Relaxed structures: amorphous Al37Hf35La28 oxynitride with 49% N

A learned potential made each cell by melting and quenching, and DFT then relaxed it at 0 K.

A cell of the glass, with its volume free (Al16Hf15La12N28O30), relaxed in r2SCAN+rVV10:
101
Lattice="11.3148 0 0 0 11.3148 0 0 0 11.3148" pbc="T T T"
Al 6.757 0.961 0.111
O 0.015 0.712 0.199
O 8.498 1.592 0.16
N 5.371 2.072 0.224
La 0.958 9.847 0.435
N 6.883 4.783 0.472
Hf 3.725 7.311 0.539
O 2.919 1.08 0.84
O 6.191 10.789 0.838
Hf 6.962 6.876 0.912
Hf 4.943 4.204 1.016
Al 9.803 0.763 1.138
O 2.248 5.983 1.174
La 9.13 4.166 1.373
N 9.012 6.765 1.418
N 3.383 9.058 1.48
O 9.435 10.417 1.507
Al 4.431 1.544 1.745
N 4.956 6.225 1.76
O 0.647 8.32 2.23
N 6.557 8.469 2.293
Hf 5.029 9.921 2.425
La 1.345 1.801 2.528
N 11.063 5.173 2.549
N 10.132 1.903 2.573
N 4.393 3.158 2.623
Al 1.614 5.266 2.662
Hf 10.437 7.136 2.861
Hf 8.125 9.698 2.898
O 4.598 0.455 3.08
Hf 2.444 8.192 3.248
N 7.458 0.258 3.533
N 1.634 3.737 3.73
O 7.462 3.353 3.942
O 9.688 8.865 3.906
Hf 8.74 1.759 4.011
N 2.367 6.374 4.061
La 5.494 6.899 4.09
N 1.774 0.365 4.348
N 4.134 9.172 4.258
La 5.151 2.355 4.582
Hf 11.125 4.478 4.68
N 10.58 6.437 4.906
O 1.594 8.956 4.908
Al 2.744 4.505 4.985
N 7.147 9.195 5.048
Al 2.869 10.322 5.01
O 4.509 4.891 5.152
La 11.064 10.434 5.336
Al 7.438 11.006 5.343
Al 7.794 4.103 5.529
O 7.259 5.785 5.642
N 9.564 3.408 5.748
N 9.062 0.528 5.752
Al 2.036 1.338 5.944
Hf 1.046 7.093 5.851
La 8.829 7.78 6.105
N 3.122 2.809 6.217
N 1.25 4.981 6.239
O 6.029 0.093 6.389
O 6.442 3.408 6.545
Hf 5.695 9.232 6.613
O 2.821 11.084 6.65
O 0.385 1.281 6.673
O 5.008 7.207 6.714
Al 9.935 1.782 6.755
N 11.062 8.561 6.907
Hf 5.38 5.184 7.009
Al 2.386 4.014 7.45
O 2.158 7.575 7.523
N 7.103 8.66 7.873
La 5.552 1.695 8.114
La 10.255 4.593 8.175
N 3.701 5.167 8.226
O 9.117 6.696 8.317
N 4.409 9.452 8.369
Al 3.11 10.729 8.415
N 9.838 1.98 8.566
Hf 3.868 7.41 8.571
O 1.188 3.536 8.721
O 6.661 5.57 8.685
Al 7.483 7.136 8.75
Hf 0.641 8.316 8.699
N 3.429 1.09 9.144
La 0.667 1.277 9.234
O 1.522 10.192 9.161
O 7.232 3.031 9.287
O 0.106 6.386 9.301
Al 8.418 1.786 9.62
O 7.121 0.49 9.664
Al 7.447 4.586 10.046
La 6.281 9.551 9.994
O 2.45 7.51 10.137
La 1.807 5.163 10.298
N 9.345 4.804 10.398
O 5.058 7.429 10.36
N 7.751 7.628 10.487
O 10.873 8.625 10.474
Hf 9.655 6.918 10.582
Al 3.69 1.899 10.735
O 3.356 3.65 11.06

A cell of the glass, with its volume free (Al15Hf14La12N27O28), relaxed in r2SCAN+rVV10:
96
Lattice="11.0248 0 0 0 11.0248 0 0 0 11.0248" pbc="T T T"
Hf 5.075 3.903 0.092
N 0.18 7.566 0.384
La 5.022 8.631 0.399
Hf 1.497 3.262 0.733
O 8.158 2.213 0.83
N 3.024 4.574 0.812
Al 10.351 9.203 0.937
N 7.022 10.126 0.974
Hf 6.52 1.071 1.07
O 10.858 1.674 1.063
Al 1.799 8.272 1.21
Al 1.253 0.597 1.437
N 4.046 10.479 1.367
O 0.166 4.436 1.5
N 0.916 9.883 1.643
N 5.378 5.007 1.991
O 8.424 5.421 2.086
Al 3.527 5.467 2.345
O 6.436 7.797 2.321
N 9.357 8.666 2.383
Al 7.624 9.145 2.368
N 2.344 1.694 2.512
La 9.413 3.175 2.549
Al 6.829 6.02 2.545
La 10.377 6.438 2.531
N 2.657 7.215 2.519
N 5.843 1.332 2.972
Hf 4.012 0.365 3.117
O 8.872 1.102 3.519
O 0.352 3.503 3.975
O 3.143 4.49 4.001
O 7.33 9.943 4.013
La 10.136 10.222 4.027
Al 7.237 0.774 4.11
Al 2.643 8.198 4.105
Hf 2.027 2.5 4.306
N 6.81 6.085 4.398
N 3.661 9.747 4.429
La 5.623 3.839 4.554
La 5.764 8.195 4.692
O 0.832 0.794 4.919
O 1.1 8.837 4.9
O 9.414 4.929 4.976
O 3.54 7.126 5.313
N 3.5 1.398 5.405
Al 0.003 4.454 5.404
N 6.741 1.776 5.541
Al 2.828 5.523 5.468
O 1.07 5.915 5.458
Hf 2.193 10.608 5.791
Hf 7.985 5.925 6.037
O 9.566 7.65 6.047
Al 5.186 1.098 6.179
O 9.49 0.031 6.279
N 6.548 4.55 6.622
N 0.618 3.317 6.712
Hf 0.456 7.575 6.731
O 3.577 4.606 6.763
Hf 10.865 1.376 6.932
O 6.806 7.652 6.884
O 5.524 10.544 6.942
O 2.022 8.883 7.277
La 8.527 9.368 7.434
N 1.486 0.499 7.58
La 7.642 2.624 7.6
La 4.237 8.716 7.697
O 5.152 1.971 7.781
O 8.902 4.721 7.794
La 2.811 2.514 8.054
Hf 5.234 4.944 8.115
N 0.573 6.154 8.305
O 10.604 8.627 8.317
Hf 10.771 4.14 8.537
N 10.01 2.103 8.693
Al 6.625 7.539 8.768
Hf 5.652 0.313 8.942
N 4.912 6.82 8.908
N 6.523 9.304 9.243
O 3.922 4.11 9.413
N 8.216 7.041 9.372
La 1.327 10.019 9.442
N 3.841 10.532 9.43
Al 8.151 5.201 9.472
N 7.564 0.778 9.617
N 6.575 4.331 9.677
Hf 10.239 7.052 9.684
O 1.298 3.686 9.785
La 2.485 5.975 9.914
O 9.784 5.021 10.166
Al 7.814 10.046 10.37
Hf 9.411 1.278 10.474
N 9.686 10.204 10.527
O 2.744 8.208 10.709
O 2.017 1.119 10.877
N 5.021 1.823 10.867
Al 3.695 0.542 10.978

A cell of the glass, with its volume free (Al16Hf15La12N28O30), relaxed in r2SCAN+rVV10:
101
Lattice="11.179 0 0 0 11.179 0 0 0 11.179" pbc="T T T"
Hf 2.383 2.029 0.225
O 6.043 6.685 0.44
N 1.012 8.869 0.402
O 3.655 8.008 0.582
N 3.789 5.045 0.824
Al 0.705 7.05 0.832
Al 8.021 9.627 0.789
N 6.651 10.853 0.831
Hf 8.346 1.272 0.895
O 1.382 3.779 0.935
Hf 8.169 6.743 0.862
O 3.31 10.971 1.004
Al 2.622 9.338 1.126
Hf 5.201 0.988 1.156
N 9.383 10.79 1.196
N 10.214 6.379 1.288
Al 4.514 6.648 1.291
N 6.61 2.498 1.671
N 9.638 2.693 2.139
N 3.418 2.269 2.229
O 7.913 8.494 2.183
O 1.737 6.435 2.32
O 0.738 0.837 2.545
Hf 2.811 4.269 2.549
La 10.737 9.758 2.537
O 7.466 5.576 2.644
O 2.179 9.546 2.842
O 4.833 7.365 2.943
Hf 8.022 3.625 2.971
Hf 2.608 0.431 3.068
Al 11.167 2.276 3.268
O 4.849 0.458 3.368
La 10.864 5.604 3.432
La 6.074 9.533 3.418
N 4.592 4.589 3.576
Hf 5.162 2.598 3.694
Hf 6.018 6.092 3.947
N 1.249 3.569 3.957
La 2.731 7.894 4.283
N 7.154 2.519 4.425
O 9.168 4.445 4.632
O 0.386 7.35 4.689
O 10.507 1.713 4.849
O 9.727 10.253 4.768
O 4.087 9.671 4.931
Hf 8.535 0.998 4.961
N 2.339 0.708 5.06
N 6.978 7.673 5.101
Al 2.432 2.602 5.337
N 7.139 10.676 5.298
Al 4.214 0.306 5.407
N 4.42 2.275 5.582
Hf 8.363 9.026 5.817
O 5.472 5.598 5.891
O 1.66 8.973 6.302
La 10.448 3.578 6.394
Al 0.39 7.744 6.388
La 0.384 0.017 6.508
La 6.597 3.63 6.609
Al 6.152 7.07 6.689
N 8.527 1.48 6.872
N 1.881 3.306 6.916
O 10.014 8.341 6.872
O 4.563 7.787 7.133
N 4.79 10.984 7.169
Hf 6.804 0.028 7.293
O 1.044 6.466 7.394
Hf 3.37 9.491 7.371
La 3.468 5.369 7.491
N 7.666 9.444 7.797
O 8.493 3.969 8.121
O 2.127 11.094 8.055
O 11.058 1.8 8.178
N 6.946 6.504 8.233
La 3.963 1.781 8.31
O 4.997 3.922 8.275
O 6.572 1.745 8.526
Al 8.304 2.228 8.616
Al 1.148 3.036 8.556
O 11.129 4.322 8.86
Al 0.29 6.039 8.916
Hf 9.251 8.702 8.894
Al 8.314 5.589 8.983
O 9.822 6.645 8.968
N 10.61 10.234 9.018
N 3.012 8.966 9.289
O 4 6.263 9.554
La 5.851 8.076 9.611
Al 10.545 0.851 9.654
N 2.47 3.341 9.755
Hf 1.306 10.169 9.857
N 9.072 1.81 10.22
Al 2.823 7.44 10.195
N 1.359 6.273 10.415
N 0.968 0.875 10.605
La 5.675 4.341 10.598
N 8.163 8.366 10.629
O 4.394 1.814 10.707
N 8.121 5.065 10.758
Al 2.382 4.791 10.864
La 10.217 4.052 11.162

A cell of the glass, with its volume free (Al16Hf16La11N29O29), relaxed in r2SCAN+rVV10:
101
Lattice="11.2152 0 0 0 11.2152 0 0 0 11.2152" pbc="T T T"
N 1.812 6.045 0.011
Hf 3.29 2.271 0.101
Hf 6.47 8.533 0.315
Al 11.164 1.866 0.473
N 7.813 1.203 0.623
La 8.171 3.566 0.729
Al 1.15 10.834 0.653
O 8.181 7.269 0.781
Hf 0.138 5.226 0.964
N 4.55 0.997 1.194
Al 9.363 9.937 1.208
N 10.646 0.238 1.388
N 0.277 3.267 1.535
N 6.199 5.042 1.522
N 3.338 3.566 1.675
Al 0.897 8.648 1.796
O 5.318 8.329 2.002
O 10.313 8.68 2.095
N 7.645 9.666 2.063
La 3.612 6.016 2.276
N 1.838 10.226 2.258
Al 9.156 7.296 2.361
Al 1.779 3.283 2.604
N 10.302 5.909 2.592
O 1.62 7.391 2.743
La 5.218 2.735 2.774
La 4.232 10.467 2.849
La 7.985 0.674 2.995
O 7.856 3.337 3.094
Hf 0.495 0.249 3.328
Al 6.655 8.602 3.259
O 1.773 4.804 3.445
Hf 6.913 5.288 3.489
O 1.838 1.771 3.644
N 7.814 7.23 3.724
O 5.936 0.696 3.908
O 10.073 1.117 4.116
N 5.023 5.29 4.052
Hf 0.594 6.256 4.156
O 5.611 9.093 4.582
O 0.469 10.207 4.911
O 4.366 2.582 5.036
La 9.434 3.295 5.008
O 10.284 7.091 5.251
Al 8.615 7.5 5.37
Hf 2.826 1.388 5.486
O 7.263 4.443 5.476
N 3.398 10.684 5.504
O 0.135 4.579 5.668
N 1.747 7.162 5.759
Hf 4.87 4.493 5.943
O 8.376 1.475 5.994
Hf 1.861 9.167 6.089
Al 4.763 9.469 6.066
O 8.618 9.08 6.317
O 0.751 1.663 6.362
O 2.934 4.824 6.422
La 10.037 11.124 6.388
La 6.225 1.186 6.493
Hf 1.429 3.564 6.916
Al 3.281 6.629 6.924
O 8.126 6.612 6.868
O 3.691 8.411 6.978
N 5.169 6.104 7.294
O 5.695 10.221 7.316
N 3.028 2.183 7.378
La 0.041 6.488 7.376
N 5.808 3.286 7.555
Hf 7.338 4.698 7.582
Al 8.331 8.135 7.798
O 9.185 3.965 7.947
N 1.029 9.421 7.909
O 2.364 6.409 8.495
La 1.788 0.582 8.629
Al 4.312 2.849 8.577
N 0.789 4.113 8.733
O 10.481 0.076 8.787
Al 5.832 6.903 8.837
N 9.825 7.689 8.823
Al 6.412 10.042 8.9
N 7.203 0.48 9.038
N 7.038 8.3 9.073
Al 10.293 3.837 9.345
N 7.054 5.483 9.528
Hf 10.79 9.344 9.536
O 4.251 1.351 9.603
Al 2.166 5.022 9.7
N 3.665 3.978 9.917
Hf 8.871 0.541 10.111
La 2.83 7.983 10.093
Hf 8.669 6.615 10.188
O 10.03 2.357 10.354
O 5.576 10.056 10.541
N 5.023 7.075 10.598
N 9.064 9.794 10.65
N 9.903 5.096 10.688
Hf 5.417 4.956 10.823
Hf 5.97 0.971 10.855
O 6.072 3.008 10.856
N 1.543 1.165 10.968
N 0.927 9.151 11.115

A cell of the glass, with its volume free (Al16Hf15La13N29O30), relaxed in r2SCAN+rVV10:
103
Lattice="11.3383 0 0 0 11.3383 0 0 0 11.3383" pbc="T T T"
Hf 9.856 0.13 0.143
O 6.129 3.961 0.405
La 6.764 1.642 0.494
N 4.995 6.528 0.473
La 2.064 2.155 0.553
O 8.335 7.969 0.632
Al 10.188 2.92 0.658
Al 10.077 8.007 0.698
O 11.051 9.516 0.671
O 3.115 4.284 0.802
La 1.055 5.702 0.84
O 8.049 10.756 0.762
O 4.736 0.485 0.866
Al 4.748 4.803 1.204
La 7.7 5.679 1.279
N 10.903 1.549 1.686
O 9.443 4.188 1.675
N 1.872 10.855 1.943
N 2.299 7.558 2.15
Hf 4.38 7.872 2.099
N 10.7 7.251 2.21
Hf 0.798 8.908 2.536
N 5.055 9.676 2.647
Hf 3.803 11.247 2.611
La 7.375 9.492 2.683
Al 0.474 0.499 2.823
O 6.949 1.696 2.813
O 3.575 2.167 2.803
O 6.582 7.296 2.766
N 5.749 4.652 2.885
O 1.609 4.703 3.309
O 10.895 10.488 3.467
La 10.573 3.726 3.607
Hf 5.337 2.838 3.67
Al 5.842 6.186 3.912
Hf 2.186 6.569 4.035
Al 10.389 7.219 4.036
N 4.157 6.879 4.12
O 1.01 1.473 4.213
Al 7.879 1.43 4.324
Hf 2.303 3.116 4.389
N 0.731 8.091 4.44
O 9.22 8.529 4.527
O 8.226 11.028 4.496
O 3.733 0.277 4.62
Al 9.787 10.197 4.758
N 10.033 5.67 4.982
N 9.461 2.157 5.085
N 4.042 3.557 5.241
N 6.522 2.191 5.349
O 6.641 6.201 5.49
N 0.825 3.504 5.832
La 7.985 4.136 6.004
Hf 11.249 1.743 6.131
O 2 6.34 6.158
O 10.31 10.596 6.419
Hf 3.309 0.12 6.479
Al 5.181 2.793 6.473
La 4.426 6.121 6.634
La 8.328 7.595 6.615
Hf 0.078 5.35 6.676
La 1.155 8.721 6.663
O 1.362 0.214 6.877
O 3.847 9.673 7.048
La 8.093 0.062 7.113
N 7.042 9.415 7.205
O 5.816 4.256 7.257
N 4.395 1.493 7.555
N 9.443 4.489 7.686
N 10.913 7.267 7.744
Al 5.377 9.478 7.974
N 10.85 1.916 8.249
N 7.383 2.083 8.388
N 0.575 4.896 8.605
O 5.117 7.869 8.687
Hf 11.166 11.118 8.682
Al 5.835 1.212 8.789
O 3.942 5.453 8.877
O 8.106 7.022 8.903
Hf 9.059 2.793 9.128
Al 3.483 1.844 9.178
Al 0.549 3.187 9.229
Hf 9.695 5.835 9.175
N 0.995 9.4 9.158
O 2.367 3.167 9.347
Al 2.269 5.094 9.252
Al 0.548 7.625 9.395
N 9.348 10.69 9.423
N 5.754 10.793 9.388
La 6.098 4.591 9.518
O 5.043 2.319 9.944
La 7.623 9.143 10.001
N 2.907 0.409 10.147
N 1.996 6.717 10.17
O 8.48 4.588 10.251
Hf 3.942 7.407 10.28
O 0.36 0.391 10.527
O 10.667 7.069 10.641
Al 4.436 10.837 10.724
Hf 1.77 10.179 10.923
N 9.006 1.929 11.01
N 0.255 3.571 11.037
N 3.672 9.206 11.196

A cell of the glass, with its volume free (Al16Hf15La12N28O30), relaxed in r2SCAN+rVV10:
101
Lattice="11.2438 0 0 0 11.2438 0 0 0 11.2438" pbc="T T T"
La 2.564 4.928 0.231
Al 2.2 10.467 0.225
N 8.751 5.703 0.3
Hf 6.15 2.933 0.379
O 0.267 4.275 0.573
O 5.345 8.734 0.728
O 10.224 1.559 1.022
Hf 10.792 6.199 1.049
N 2.129 0.98 1.127
O 5.041 1.48 1.137
Al 3.741 7.925 1.124
N 8.005 10.944 1.145
O 10.277 8.165 1.276
La 7.892 8.462 1.397
O 2.548 9.205 1.382
O 5.907 4.35 1.762
O 7.749 2.699 2.017
Hf 7.981 4.885 1.959
N 1.292 6.358 2.165
La 5.436 10.608 2.279
N 4.19 6.804 2.472
Hf 8.626 1.045 2.664
La 0.079 3.367 2.746
Al 2.139 0.513 2.879
N 9.758 5.131 2.944
N 7.379 6.548 2.887
O 0.556 10.991 3.065
La 0.497 8.687 3.163
O 2.95 3.884 3.312
Hf 2.727 5.929 3.464
Al 5.706 6.906 3.533
O 3.541 10.922 3.602
La 5.356 3.202 3.712
N 7.216 0.217 3.911
O 8.89 8.785 3.869
N 5.941 8.737 3.979
N 9.948 1.753 4.156
Hf 8.989 6.713 4.226
Al 7.468 9.639 4.528
N 1.978 1.483 4.601
O 10.926 7.066 4.642
Hf 0.118 0.548 4.913
Al 2.238 3.31 4.915
N 5.372 5.688 5.04
O 7.191 3.312 5.111
N 0.646 4.19 5.068
Al 3.501 0.406 5.236
O 0.545 9.77 5.381
N 2.465 6.591 5.456
N 5.01 1.383 5.586
Al 0.691 5.985 5.598
Hf 6.991 0.838 5.893
La 9.629 3.549 5.858
Al 6.759 4.824 6.04
N 8.384 5.822 5.998
Al 3.85 5.511 6.113
La 4.906 8.477 6.126
N 3.391 3.724 6.287
N 7.213 10.074 6.3
N 3.27 10.466 6.703
Al 4.642 2.558 6.98
N 0.143 0.685 7.08
Hf 1.258 10.202 7.128
O 11.202 6.229 7.207
O 8.48 1.772 7.308
Al 9.435 6.543 7.401
N 6.073 3.696 7.615
O 4.243 6.343 7.653
O 9.2 8.24 7.804
O 10.626 3.484 7.917
La 1.545 2.853 7.971
O 6.191 0.838 8.093
Al 9.907 0.914 8.179
Hf 7.695 9.466 8.261
O 3.739 1.788 8.363
N 5.487 9.162 8.409
Hf 4.451 10.999 8.402
Al 7.115 2.321 8.461
La 1.899 6.86 8.538
O 0.965 8.958 8.583
O 8.845 5.681 8.805
Hf 4.834 4.781 8.97
N 8.961 10.824 9.137
O 2.615 4.783 9.165
O 10.482 1.563 9.773
N 6.062 5.948 9.945
La 9.933 3.96 10.009
Al 7.834 6.356 10.066
Hf 5.504 7.941 10.068
La 10.436 8.848 10.073
N 7.67 2.44 10.211
N 7.621 8.225 10.153
N 3.506 10.888 10.193
O 1.629 2.368 10.3
O 0.321 6.633 10.42
N 4.504 3.438 10.575
O 3.509 7.173 10.736
Hf 8.771 0.776 10.835
Hf 3.456 1.628 10.823
O 0.525 10.659 10.901
Al 0.463 1.222 11.2
